Relaxed structures: Fm-3m Pt(111) on Fm-3m Al(111)

1 cell of Pt(111) on 1 of Al(111), with [1-10] along [10-1]; the film is strained by +1.1% and +1.1% in the plane and −1.2% along its normal. The learned potential PET-MAD placed the film on the substrate, for up to three pairs of terminations. DFT then relaxed up to 6 Å on each side of the interface, with the rest of the substrate held and the rest of the film rigid, and the same atoms of each slab alone.

The interface (Al6Pt6), relaxed in r2SCAN+rVV10:
12
Lattice="2.8127 0 0 -1.4063 2.4359 0 0 0 38.4" pbc="T T F"
Al 1.405 0.803 6.879
Al 0.002 1.62 9.198
Al 0 0 11.494
Al 1.406 0.812 13.79
Al -0.015 1.635 16.096
Al 2.804 0.009 18.361
Pt 1.4 0.819 20.296
Pt 2.799 0.012 22.636
Pt -0.016 1.638 24.881
Pt 1.41 0.814 27.097
Pt 0.005 0.003 29.315
Pt 0.007 1.632 31.573

The strained slab of Fm-3m Pt(111) alone (Pt6), relaxed in r2SCAN+rVV10:
6
Lattice="2.8127 0 0 -1.4063 2.4359 0 0 0 25.6" pbc="T T F"
Pt 1.359 0.85 7.231
Pt 2.772 0.032 9.491
Pt -0.01 1.637 11.704
Pt 1.403 0.821 13.909
Pt -0.002 0.01 16.127
Pt 0 1.638 18.385
